Relaxed structures from a DFT study of N on O's site in amorphous In-Ga-Zn oxide (In:Ga:Zn = 3:2:1)

They can include metastable forms and reference structures, such as a clean host or a free molecule. Learned potentials proposed many of the starting structures, and made any amorphous part.

A periodic cell (Ga24In36NO101Zn12, charge +1), relaxed in r2SCAN:
174
Lattice="13.0706 0 0 0 13.0706 0 0 0 13.0706" pbc="T T T"
O 6.961 12.3 0.103
Ga 11.03 2.08 0.19
O 12.09 9.296 0.27
O 10.384 12.07 0.339
Ga 5.448 11.246 0.367
Zn 8.207 2.52 0.683
O 8.741 9.19 0.705
O 6.281 1.79 0.793
In 12.296 11.4 0.754
O 3.238 1.306 0.919
O 0.716 2.963 0.912
O 10.324 3.651 0.943
O 4.499 4.027 1.053
Ga 7.869 5.872 1.129
Zn 4.479 5.972 1.145
Zn 0.587 8.35 1.129
O 3.826 11.748 1.12
In 10.505 8.075 1.265
O 5.886 9.735 1.35
O 6.42 6.883 1.466
O 7.701 4.133 1.595
Ga 0.077 5.346 1.607
O 0.956 12.288 1.616
O 11.507 1.146 1.692
In 2.631 3.367 1.743
O 9.657 6.083 1.719
Ga 7.118 0.117 1.774
In 3.763 9.508 2.049
O 1.834 5.349 2.157
O 12.377 7.086 2.159
Ga 4.067 0.333 2.323
O 8.487 1.279 2.267
O 1.654 9.392 2.328
O 8.251 11.681 2.321
In 6.011 3.359 2.418
In 10.031 12.783 2.384
O 4.022 7.382 2.5
In 7.76 9.732 2.477
Ga 10.299 4.487 2.675
In 12.871 2.267 2.762
O 11.548 11.265 2.81
O 12.201 4.337 2.878
O 5.718 12.68 2.902
O 4.633 1.993 3.169
O 9.877 8.634 3.285
Ga 1.265 12.374 3.424
O 5.049 4.964 3.493
Zn 2.5 6.612 3.474
O 1.676 2.887 3.63
In 5.912 6.913 3.642
O 2.928 0.037 3.769
O 7.258 8.473 3.941
Ga 12.134 7.025 4.046
Ga 11.054 9.915 3.952
O 4.273 10.062 3.984
O 0.104 0.634 4.118
Ga 1.158 9.46 4.118
Zn 8.818 1.91 4.158
O 9.949 3.48 4.16
O 7.743 5.879 4.186
O 12.492 8.824 4.363
O 9.758 0.167 4.523
O 7.002 2.758 4.523
Ga 8.952 7.252 4.524
O 10.595 6.207 4.613
Zn 0.947 4.348 4.721
Ga 5.483 1.74 4.794
O 0.466 6.21 4.821
O 1.146 11.142 4.794
In 5.435 11.577 4.755
Zn 2.365 1.556 4.946
O 2.218 8.15 4.86
Ga 4.333 4.534 5.07
O 2.759 5.415 5.303
O 7.372 10.904 5.287
In 11.716 12.782 5.27
O 3.994 2.721 5.516
O 10.743 10.812 5.48
Zn 7.449 4.527 5.581
Zn 3.883 8.888 5.627
O 5.354 7.489 5.699
O 5.715 0.304 5.875
O 12.796 3.59 6.01
In 10.801 4.407 5.968
In 6.821 9.004 6.083
Ga 1.737 6.816 6.178
O 8.676 8.023 6.16
In 9.002 11.715 6.171
O 5.543 4.718 6.456
O 4.996 10.283 6.53
O 11.368 1.409 6.57
N 1.695 1.145 6.798
O 8.891 4.482 6.838
O 12.533 12.012 7.014
Ga 0.006 2.075 7.059
O 3.17 7.685 7.3
In 1.506 11.983 7.273
O 8.755 0.377 7.353
In 4.755 6.343 7.528
In 4.002 3.038 7.551
In 6.748 0.605 7.742
O 0.796 6.708 7.716
O 11.214 8.278 7.705
In 11.914 10.186 7.726
Ga 10.347 1.162 8.041
O 2.51 1.655 7.98
O 9.697 10.64 7.958
O 11.27 4.989 8.09
In 9.2 8.516 8.114
O 5.783 2.348 8.208
O 7.144 9.085 8.223
O 1.024 9.951 8.221
Ga 4.832 10.945 8.222
O 3.38 12.035 8.233
Zn 12.066 6.724 8.35
O 3.543 4.742 8.51
O 6.146 12.075 8.847
O 12.771 2.06 8.879
In 9.223 4.916 8.905
In 1.835 8.052 8.931
O 9.869 2.575 9.131
O 1.002 12.59 9.305
O 5.546 6.801 9.363
O 4.614 9.592 9.508
O 10.778 0.068 9.581
O 8.965 7.03 9.589
Ga 6.142 8.526 9.618
In 11.889 3.662 9.734
In 2.917 0.333 9.844
Ga 6.405 2.993 9.822
O 7.411 4.494 9.798
Zn 9.856 11.254 9.777
O 11.88 10.451 9.965
O 7.258 1.405 10.148
O 12.699 7.507 10.189
In 0.905 10.775 10.342
In 12.708 0.529 10.478
In 3.085 4.575 10.493
O 2.429 6.544 10.524
In 9.249 1.137 10.636
O 0.711 4.196 10.699
O 10.461 4.733 10.688
O 2.211 9.119 10.748
O 8.492 12.16 10.903
In 6.357 12.682 10.894
O 4.607 0.918 11.002
O 5.191 3.812 11.002
O 9.448 9.534 11.041
In 6.284 5.773 11.07
In 11.484 8.856 11.241
Ga 3.826 10.168 11.164
Ga 8.725 7.727 11.326
O 6.854 8.146 11.327
O 2.783 11.693 11.254
O 1.578 1.2 11.423
In 0.456 6.152 11.484
O 5.471 10.926 11.635
O 12.128 2.19 11.766
Ga 3.008 7.601 12
O 0.157 11.99 12.025
Ga 0.956 2.855 12.105
O 2.745 3.534 12.223
O 8.086 5.971 12.325
O 4.627 6.542 12.318
O 10.36 7.353 12.298
O 9.386 1.699 12.54
In 4.593 2.378 12.581
In 10.313 5.238 12.615
In 8.801 11 12.655
O 3.893 9.071 12.782
O 12.402 5.346 13.017
O 1.51 7.213 12.991
In 2.104 12.778 12.971
Zn 5.85 8.218 13.065

A periodic cell (Ga24In36NO101Zn12, charge +1), relaxed in HSE06:
174
Lattice="13.0706 0 0 0 13.0706 0 0 0 13.0706" pbc="T T T"
Ga 11.023 2.085 0.192
O 12.094 9.258 0.257
Ga 5.512 11.284 0.426
O 10.358 11.993 0.417
O 7.136 12.153 0.433
O 6.132 1.951 0.569
Zn 8.037 2.283 0.615
O 8.778 9.192 0.672
In 12.303 11.357 0.729
O 3.203 1.346 0.896
O 0.683 3.004 0.882
O 10.378 3.673 0.89
O 4.361 4.131 1.012
Ga 7.864 5.785 1.092
Zn 4.452 6.048 1.127
Zn 0.599 8.319 1.125
O 3.893 11.809 1.141
In 10.511 8.032 1.252
O 5.895 9.714 1.36
O 6.461 6.848 1.483
O 7.748 4.039 1.587
Ga 0.03 5.338 1.617
O 0.968 12.253 1.576
O 11.508 1.159 1.696
In 2.571 3.393 1.726
O 9.643 6.053 1.691
In 3.79 9.498 2.06
In 5.926 3.396 2.207
O 1.779 5.368 2.171
O 12.36 7.082 2.177
Ga 7.291 12.818 2.162
Ga 4.095 0.363 2.278
O 8.431 1.165 2.296
O 1.691 9.352 2.315
In 7.798 9.612 2.425
In 10.12 12.757 2.424
O 4.053 7.385 2.529
Ga 10.263 4.432 2.614
In 12.866 2.269 2.755
O 11.618 11.23 2.784
O 8.421 11.501 2.814
O 12.17 4.317 2.875
O 5.704 12.659 3.028
O 4.711 2.005 3.092
O 9.879 8.596 3.267
Ga 1.287 12.381 3.38
O 5.138 4.93 3.5
Zn 2.508 6.613 3.472
O 1.656 2.893 3.613
O 2.929 0.089 3.71
In 5.955 6.895 3.658
Ga 11.051 9.902 3.909
O 7.2 8.528 3.977
O 4.226 10.046 3.999
O 0.109 0.621 4.081
Ga 12.145 7.036 4.067
Ga 1.171 9.464 4.094
Zn 8.843 1.91 4.166
O 9.923 3.52 4.15
O 7.77 5.91 4.235
O 12.502 8.835 4.336
O 9.857 0.214 4.516
Ga 8.984 7.254 4.573
Ga 5.499 1.752 4.724
O 7.078 2.655 4.717
Zn 0.92 4.336 4.729
O 10.621 6.26 4.702
O 1.197 11.148 4.736
In 5.339 11.542 4.824
Zn 2.361 1.551 4.939
O 0.432 6.186 4.875
O 2.186 8.132 4.863
Ga 4.338 4.529 5.043
O 2.768 5.423 5.252
In 11.77 12.757 5.274
O 10.741 10.824 5.414
O 4.001 2.72 5.466
Zn 7.469 4.478 5.57
Zn 3.868 8.832 5.629
O 7.246 11.013 5.562
O 5.375 7.471 5.721
O 5.524 0.316 5.841
O 12.754 3.563 6.014
In 10.803 4.453 5.961
O 8.692 8.12 6.145
In 6.802 9.019 6.106
In 9.042 11.679 6.136
Ga 1.732 6.794 6.181
O 5.524 4.689 6.456
O 11.418 1.311 6.633
O 4.907 10.247 6.568
N 1.706 1.162 6.812
O 8.917 4.533 6.837
O 12.59 11.902 6.956
Ga 0.008 2.075 7.091
O 8.751 0.34 7.316
O 3.177 7.646 7.298
In 1.518 12 7.29
In 6.733 0.56 7.509
In 4.109 2.992 7.508
In 4.763 6.318 7.523
O 0.813 6.72 7.734
O 11.228 8.277 7.729
In 11.96 10.156 7.797
O 2.55 1.662 7.935
O 9.748 10.641 7.948
Ga 10.316 1.127 8.044
O 11.265 4.996 8.115
In 9.218 8.533 8.1
O 5.863 2.27 8.223
O 7.166 9.09 8.225
Ga 4.821 10.976 8.228
O 1.056 9.945 8.266
O 3.353 12.036 8.263
O 3.531 4.689 8.423
Zn 12.086 6.723 8.375
O 6.138 12.154 8.772
O 12.779 2.077 8.911
In 9.207 4.939 8.894
In 1.865 8.058 8.923
O 9.822 2.535 9.109
O 0.967 12.593 9.307
O 5.518 6.846 9.352
O 10.743 0.063 9.61
O 8.982 7.053 9.573
Ga 6.159 8.55 9.614
O 4.694 9.692 9.581
In 11.857 3.668 9.725
O 7.362 4.553 9.713
In 2.852 0.369 9.819
Ga 6.407 3.024 9.819
Zn 9.807 11.274 9.759
O 11.921 10.436 9.989
O 12.693 7.496 10.227
In 3.025 4.574 10.378
In 0.933 10.777 10.355
In 12.676 0.52 10.489
O 7.225 1.566 10.507
O 2.451 6.553 10.505
In 9.227 1.17 10.657
O 0.649 4.234 10.689
O 10.376 4.645 10.689
O 2.28 9.135 10.729
In 6.298 12.792 10.771
O 4.531 0.99 10.873
O 5.13 3.893 10.906
O 8.416 12.192 10.896
In 6.253 5.79 11.034
O 9.465 9.56 11.025
In 11.482 8.85 11.241
Ga 3.873 10.254 11.207
Ga 8.719 7.734 11.305
O 6.88 8.201 11.315
O 2.764 11.724 11.271
O 1.533 1.202 11.425
In 0.503 6.175 11.504
O 5.488 11.128 11.687
O 12.107 2.184 11.759
Ga 3.04 7.668 11.954
O 0.132 11.988 12.015
Ga 0.916 2.869 12.07
O 2.701 3.547 12.108
O 8.043 5.961 12.294
O 4.666 6.639 12.312
O 10.327 7.352 12.278
In 4.499 2.435 12.459
O 9.409 1.617 12.582
In 10.321 5.245 12.581
In 8.809 10.998 12.598
O 3.925 9.142 12.775
O 12.394 5.432 13.015
O 1.573 7.243 12.969
In 2.088 12.817 12.967
Zn 5.88 8.211 13.064

A periodic cell (Ga24In36NO101Zn12, net moment 1 μB), relaxed in r2SCAN:
174
Lattice="13.0706 0 0 0 13.0706 0 0 0 13.0706" pbc="T T T"
O 6.987 12.29 0.122
Ga 10.981 2.068 0.167
O 12.095 9.252 0.249
O 10.386 12.075 0.32
Ga 5.455 11.26 0.38
Zn 8.183 2.52 0.705
O 8.747 9.196 0.7
In 12.286 11.356 0.723
O 6.268 1.78 0.877
O 0.626 3.057 0.911
O 10.3 3.651 0.919
O 3.224 1.345 0.982
O 4.521 4.037 1.071
Ga 7.851 5.867 1.106
Zn 0.604 8.302 1.101
O 3.83 11.761 1.116
Zn 4.533 5.979 1.154
In 10.505 8.06 1.25
O 5.883 9.74 1.357
O 6.435 6.907 1.484
O 7.681 4.137 1.612
Ga 0.047 5.313 1.572
O 0.938 12.244 1.594
O 11.49 1.153 1.664
In 2.594 3.42 1.658
O 9.642 6.079 1.692
Ga 7.133 0.114 1.796
In 3.77 9.488 2.045
O 12.366 7.073 2.141
O 1.798 5.369 2.151
Ga 4.088 0.366 2.344
O 8.512 1.273 2.276
O 1.66 9.361 2.299
O 8.261 11.679 2.353
In 10.048 12.771 2.381
In 6.001 3.349 2.473
O 4.039 7.371 2.508
In 7.76 9.73 2.469
Ga 10.258 4.485 2.654
In 12.827 2.291 2.753
O 11.528 11.219 2.762
O 12.16 4.354 2.872
O 5.718 12.658 2.891
O 4.637 1.983 3.283
O 9.865 8.626 3.271
Ga 1.245 12.37 3.395
O 5.041 4.954 3.528
Zn 2.517 6.602 3.466
O 1.663 2.91 3.567
O 2.917 0.006 3.741
In 5.92 6.906 3.664
O 7.251 8.489 3.946
Ga 11.055 9.897 3.935
O 0.036 0.613 4.024
Ga 12.14 7.003 4.025
O 4.258 10.078 3.982
O 9.937 3.483 4.15
Ga 1.146 9.451 4.082
Zn 8.84 1.889 4.173
O 7.767 5.891 4.158
O 12.487 8.803 4.338
O 9.778 0.145 4.523
O 7.032 2.756 4.548
Ga 8.954 7.272 4.51
O 10.591 6.219 4.608
Zn 0.961 4.356 4.695
O 1.063 11.135 4.741
Zn 2.413 1.593 4.819
O 0.453 6.204 4.843
O 2.212 8.153 4.84
In 5.427 11.593 4.76
Ga 5.513 1.773 4.899
Ga 4.349 4.54 5.136
O 2.762 5.424 5.265
O 7.366 10.921 5.302
In 11.752 12.748 5.277
O 10.761 10.798 5.463
O 3.985 2.724 5.628
Zn 7.47 4.555 5.575
Zn 3.866 8.921 5.635
O 5.355 7.542 5.694
O 5.747 0.296 5.91
In 10.806 4.436 5.949
O 12.78 3.606 5.969
O 8.675 8.039 6.148
In 6.817 9.034 6.09
Ga 1.755 6.819 6.169
In 9.022 11.71 6.161
N 1.486 1.048 6.446
O 5.646 4.808 6.396
O 11.342 1.396 6.528
O 4.955 10.342 6.546
O 8.915 4.52 6.829
Ga 13.042 2.082 6.999
O 12.526 11.999 7.055
O 3.183 7.713 7.271
In 1.508 12.066 7.333
O 8.787 0.344 7.374
In 4.798 6.371 7.519
In 3.93 2.959 7.669
O 0.819 6.708 7.713
O 11.241 8.254 7.681
In 11.96 10.152 7.73
In 6.789 0.618 7.787
O 9.731 10.627 7.946
Ga 10.393 1.125 8.044
O 5.864 2.419 8.093
O 11.285 4.974 8.095
In 9.222 8.519 8.092
O 7.171 9.113 8.214
O 1.1 9.975 8.233
Ga 4.784 11.049 8.223
O 3.426 12.28 8.214
O 3.592 4.844 8.364
Zn 12.091 6.703 8.358
O 12.73 2.007 8.821
In 9.224 4.938 8.891
In 1.895 8.005 8.934
O 6.155 12.087 8.877
O 9.864 2.543 9.108
O 2.859 2.345 9.259
O 5.561 6.873 9.361
O 1.06 12.63 9.352
O 4.604 9.66 9.484
O 10.785 0.043 9.603
O 8.997 7.045 9.574
Ga 6.147 8.599 9.611
In 11.855 3.606 9.723
Ga 6.405 3.012 9.762
O 7.397 4.523 9.76
Zn 9.873 11.238 9.768
O 11.919 10.408 9.939
In 2.959 0.414 10.007
O 7.233 1.401 10.094
O 12.712 7.463 10.19
In 2.943 4.291 10.285
In 0.946 10.754 10.331
In 12.707 0.487 10.514
O 2.465 6.407 10.515
In 9.229 1.136 10.614
O 0.654 4.132 10.694
O 10.416 4.679 10.677
O 2.251 9.049 10.741
O 8.494 12.16 10.893
In 6.377 12.66 10.932
O 5.183 3.773 10.967
In 6.221 5.756 11.034
O 9.476 9.548 11.028
In 11.5 8.823 11.223
Ga 3.845 10.137 11.189
O 4.65 0.772 11.281
Ga 8.708 7.739 11.304
O 6.872 8.219 11.313
O 2.784 11.648 11.27
In 0.509 6.103 11.465
O 1.511 1.136 11.589
O 12.077 2.167 11.741
O 5.5 10.875 11.661
Ga 3.043 7.521 11.968
O 0.143 11.907 12
Ga 0.928 2.832 12.131
O 2.708 3.543 12.258
O 8.043 5.972 12.301
O 4.696 6.571 12.34
O 10.325 7.352 12.277
O 9.328 1.7 12.524
In 4.599 2.408 12.607
In 10.289 5.241 12.586
In 8.81 10.993 12.64
O 3.879 9.036 12.793
O 12.37 5.391 12.985
O 1.54 7.175 12.971
Zn 5.864 8.236 13.049
In 2.141 12.734 13.02

A periodic cell (Ga24In36NO101Zn12, net moment 1 μB), relaxed in HSE06:
174
Lattice="13.0706 0 0 0 13.0706 0 0 0 13.0706" pbc="T T T"
Ga 10.966 2.073 0.16
O 12.084 9.248 0.247
O 7 12.263 0.158
O 10.36 12.069 0.333
Ga 5.448 11.262 0.378
Zn 8.141 2.484 0.689
O 8.76 9.221 0.711
In 12.263 11.357 0.698
O 6.237 1.77 0.882
O 0.644 3.037 0.905
O 10.296 3.664 0.893
O 3.216 1.35 0.979
O 4.487 4.034 1.083
Ga 7.848 5.851 1.08
Zn 0.601 8.303 1.087
O 3.839 11.778 1.119
Zn 4.55 5.98 1.152
In 10.493 8.057 1.252
O 5.873 9.738 1.349
O 6.446 6.898 1.482
O 7.647 4.125 1.574
Ga 0.039 5.325 1.581
O 0.926 12.222 1.56
O 11.462 1.17 1.664
In 2.581 3.415 1.675
O 9.631 6.07 1.684
Ga 7.13 0.084 1.828
O 1.789 5.365 2.146
O 12.355 7.071 2.142
In 3.792 9.472 2.063
Ga 4.084 0.377 2.341
O 8.501 1.258 2.268
O 1.694 9.319 2.292
O 8.248 11.676 2.436
In 10.04 12.764 2.389
In 5.982 3.348 2.462
O 4.059 7.365 2.525
In 7.746 9.73 2.45
Ga 10.257 4.469 2.624
In 12.827 2.28 2.728
O 11.512 11.207 2.725
O 12.152 4.337 2.852
O 5.706 12.682 2.926
O 4.621 1.999 3.285
O 9.882 8.611 3.268
Ga 1.23 12.373 3.36
O 5.069 4.957 3.544
Zn 2.522 6.595 3.467
O 1.635 2.916 3.571
O 2.886 0.03 3.711
In 5.942 6.91 3.669
O 7.248 8.513 3.939
Ga 11.061 9.899 3.914
O 0.014 0.603 3.991
Ga 12.142 7.016 4.028
O 4.284 10.087 3.981
O 9.912 3.522 4.143
Ga 1.157 9.445 4.064
Zn 8.844 1.903 4.154
O 7.774 5.916 4.182
O 12.495 8.812 4.315
O 9.8 0.166 4.517
O 7.022 2.753 4.544
Ga 8.969 7.287 4.516
Zn 0.927 4.355 4.707
O 10.609 6.247 4.651
O 1.066 11.13 4.681
Zn 2.401 1.594 4.816
O 0.466 6.215 4.826
In 5.444 11.59 4.772
Ga 5.504 1.775 4.888
O 2.219 8.163 4.85
Ga 4.345 4.539 5.134
O 2.76 5.421 5.265
In 11.765 12.74 5.271
O 10.749 10.821 5.419
O 7.355 10.937 5.371
O 3.985 2.726 5.643
Zn 7.467 4.556 5.578
Zn 3.883 8.92 5.63
O 5.377 7.547 5.704
O 5.731 0.305 5.907
In 10.785 4.467 5.95
O 12.734 3.606 5.98
O 8.682 8.067 6.14
In 6.824 9.038 6.096
Ga 1.766 6.825 6.164
In 9.04 11.707 6.155
O 5.629 4.808 6.406
N 1.464 1.051 6.453
O 11.357 1.337 6.562
O 4.945 10.352 6.553
O 8.916 4.535 6.841
Ga 13.021 2.089 7.014
O 12.565 11.93 7.006
O 3.199 7.697 7.276
O 8.776 0.325 7.373
In 1.506 12.092 7.371
In 4.81 6.374 7.528
In 3.992 2.982 7.679
O 0.825 6.749 7.706
O 11.25 8.259 7.685
In 6.783 0.604 7.763
In 11.991 10.135 7.768
O 9.759 10.624 7.939
Ga 10.373 1.106 8.054
O 5.901 2.408 8.109
O 11.277 4.979 8.113
In 9.237 8.525 8.075
O 7.188 9.109 8.211
Ga 4.777 11.054 8.227
O 3.412 12.273 8.241
O 1.116 9.979 8.266
O 3.617 4.845 8.382
Zn 12.101 6.708 8.37
O 12.738 2.025 8.837
In 9.224 4.953 8.899
In 1.918 8.017 8.925
O 6.137 12.109 8.874
O 9.864 2.518 9.116
O 2.894 2.342 9.236
O 5.587 6.878 9.357
O 1.05 12.637 9.37
O 4.623 9.67 9.492
O 10.783 0.035 9.615
O 9.016 7.059 9.562
Ga 6.162 8.606 9.608
In 11.842 3.606 9.726
O 7.4 4.528 9.749
Ga 6.433 3.004 9.78
Zn 9.871 11.225 9.767
In 2.953 0.427 10.018
O 11.938 10.379 9.953
O 7.239 1.397 10.13
O 12.682 7.433 10.223
In 2.927 4.279 10.27
In 0.95 10.758 10.344
In 12.701 0.489 10.525
O 2.464 6.402 10.509
In 9.227 1.12 10.619
O 0.642 4.132 10.701
O 10.397 4.652 10.684
O 2.26 9.047 10.729
O 8.479 12.151 10.894
In 6.368 12.667 10.925
O 5.211 3.763 10.98
In 6.214 5.742 11.023
O 9.492 9.548 11.039
In 11.497 8.809 11.233
Ga 3.845 10.143 11.188
O 4.643 0.774 11.281
Ga 8.705 7.736 11.29
O 6.888 8.256 11.307
O 2.77 11.645 11.283
In 0.526 6.098 11.47
O 1.511 1.127 11.592
O 12.081 2.155 11.749
O 5.487 10.908 11.661
Ga 3.049 7.522 11.955
O 0.115 11.911 11.985
Ga 0.934 2.825 12.127
O 2.716 3.53 12.222
O 8.025 5.982 12.279
O 4.704 6.569 12.331
O 10.306 7.352 12.288
O 9.324 1.711 12.509
In 4.585 2.407 12.607
In 10.309 5.251 12.576
In 8.81 10.989 12.626
O 3.892 9.033 12.773
O 12.38 5.397 12.987
O 1.548 7.181 12.956
Zn 5.865 8.229 13.035
In 2.144 12.737 13.023

A periodic cell (Ga24In36NO101Zn12, charge -1), relaxed in r2SCAN:
174
Lattice="13.0706 0 0 0 13.0706 0 0 0 13.0706" pbc="T T T"
Ga 10.952 2.053 0.142
O 7.011 12.28 0.126
O 12.096 9.232 0.227
O 10.374 12.084 0.311
Ga 5.461 11.273 0.39
Zn 8.179 2.52 0.695
O 8.763 9.216 0.697
In 12.264 11.333 0.704
O 6.288 1.785 0.873
O 0.59 3.111 0.906
O 10.287 3.642 0.894
O 3.225 1.346 1.007
O 4.544 4.038 1.089
Ga 7.841 5.86 1.11
Zn 0.612 8.281 1.091
O 3.821 11.744 1.121
Zn 4.533 5.982 1.169
In 10.508 8.062 1.24
O 5.896 9.741 1.351
Ga 0.044 5.289 1.545
O 6.436 6.911 1.487
O 11.482 1.16 1.646
In 2.589 3.436 1.631
O 7.711 4.134 1.644
O 0.912 12.215 1.581
O 9.643 6.081 1.667
Ga 7.144 0.113 1.797
O 1.798 5.381 2.119
O 12.361 7.074 2.119
In 3.787 9.476 2.053
O 8.523 1.275 2.274
O 1.675 9.324 2.296
Ga 4.1 0.369 2.364
O 8.269 11.688 2.392
In 10.057 12.773 2.386
In 6.018 3.352 2.496
O 4.038 7.36 2.529
In 7.767 9.736 2.466
Ga 10.23 4.469 2.624
In 12.806 2.318 2.74
O 11.509 11.199 2.738
O 5.718 12.59 2.839
O 12.131 4.373 2.855
O 4.717 1.936 3.276
O 9.877 8.633 3.274
Ga 1.235 12.387 3.366
O 1.655 2.922 3.54
Zn 2.505 6.591 3.48
O 5.069 4.949 3.56
O 2.896 0.028 3.738
In 5.927 6.901 3.692
O 7.254 8.499 3.945
Ga 11.072 9.9 3.949
O 0.038 0.639 3.99
Ga 12.166 6.995 4.001
O 4.267 10.085 3.984
O 9.94 3.491 4.14
O 7.818 5.91 4.114
Ga 1.155 9.457 4.077
Zn 8.848 1.888 4.182
O 12.498 8.794 4.333
O 9.81 0.158 4.529
Ga 8.982 7.294 4.506
O 7.064 2.758 4.566
O 10.628 6.248 4.644
Zn 1.015 4.356 4.707
O 0.539 6.223 4.747
O 1.004 11.15 4.677
In 5.467 11.581 4.749
Zn 2.351 1.599 4.826
Ga 5.521 1.802 4.94
O 2.225 8.197 4.885
Ga 4.407 4.537 5.202
O 2.805 5.433 5.274
O 7.393 10.906 5.326
In 11.802 12.754 5.272
Zn 7.52 4.573 5.532
O 10.802 10.826 5.473
O 4.032 2.756 5.59
O 5.351 7.55 5.701
Zn 3.886 8.92 5.656
O 5.785 0.278 5.878
In 10.824 4.455 5.941
O 12.791 3.662 5.969
O 8.697 8.048 6.148
In 6.822 9.015 6.1
Ga 1.787 6.82 6.168
In 9.039 11.742 6.164
O 5.761 4.884 6.373
O 11.428 1.395 6.522
O 4.956 10.352 6.554
N 1.754 1.383 6.671
O 8.941 4.513 6.807
Ga 0.05 2.145 7.011
O 12.653 12.012 7.028
O 3.202 7.656 7.309
O 8.787 0.392 7.361
In 1.572 12.388 7.378
In 3.41 2.599 7.608
In 4.747 6.243 7.562
O 0.8 6.706 7.679
O 11.261 8.292 7.702
In 12.035 10.178 7.738
In 6.756 0.653 7.781
O 9.758 10.655 7.933
Ga 10.431 1.158 8.019
O 5.518 2.283 8.075
O 11.274 4.987 8.121
In 9.242 8.544 8.091
O 7.177 9.08 8.223
Ga 4.804 11.049 8.234
O 3.535 4.629 8.26
Zn 12.082 6.713 8.345
O 1.093 9.922 8.318
O 3.461 12.3 8.3
O 12.684 2.01 8.826
In 9.185 4.903 8.877
In 1.879 7.989 8.937
O 6.2 12.065 8.858
O 9.843 2.572 9.057
O 5.492 6.838 9.39
O 1.068 12.643 9.411
O 2.857 2.315 9.544
O 4.616 9.658 9.49
O 10.768 0.08 9.595
Ga 6.212 3.017 9.612
O 7.291 4.493 9.631
O 8.99 7.033 9.554
Ga 6.125 8.554 9.594
In 11.839 3.618 9.74
Zn 9.886 11.275 9.752
O 11.894 10.434 9.94
O 7.169 1.442 9.988
In 2.977 0.375 10.137
O 12.712 7.458 10.191
In 2.992 4.286 10.282
In 0.952 10.732 10.333
In 12.686 0.482 10.544
O 2.479 6.378 10.493
In 9.167 1.198 10.55
O 0.641 4.127 10.706
O 10.336 4.62 10.686
O 2.287 9.013 10.762
O 8.493 12.198 10.873
In 6.388 12.658 10.906
O 5.158 3.775 10.977
In 6.229 5.718 11.033
O 9.456 9.558 11.004
In 11.488 8.826 11.201
Ga 3.862 10.114 11.205
Ga 8.698 7.745 11.273
O 6.864 8.195 11.301
O 2.773 11.607 11.316
O 4.675 0.716 11.39
In 0.523 6.095 11.457
O 1.471 1.104 11.686
O 12.06 2.173 11.732
O 5.508 10.877 11.669
Ga 3.06 7.506 11.954
O 0.119 11.87 11.986
Ga 0.933 2.835 12.134
O 2.701 3.558 12.307
O 8.025 5.934 12.296
O 4.697 6.546 12.343
O 10.297 7.36 12.254
O 9.3 1.702 12.483
In 4.606 2.411 12.63
In 10.273 5.249 12.575
In 8.806 11.006 12.616
O 3.904 9.013 12.807
O 12.345 5.429 12.968
O 1.553 7.165 12.953
Zn 5.868 8.227 13.048
In 2.149 12.711 13.066
